Relaxed surfaces of Hf3N2Cd2 (R-3m)

Miller indices refer to the conventional cell with roughly a = 3.2 Å, c = 37.5 Å. A slab's termination, or an adsorbate's site, needn't be the most stable one. Unless it was free, the lattice is the bulk crystal's, which may come from another functional.

A (0001) slab (2 Cd, 3 Hf and 2 N atoms), relaxed in r2SCAN:
7
Lattice="3.1862 0 0 -1.5931 2.7593 0 0 0 25.1556" pbc="T T F"
Cd 0 0 7.533
Hf 0 1.84 9.976
N 1.593 0.92 11.28
Hf 0 0 12.578
N 0 1.84 13.875
Hf 1.593 0.92 15.18
Cd 0 0 17.623
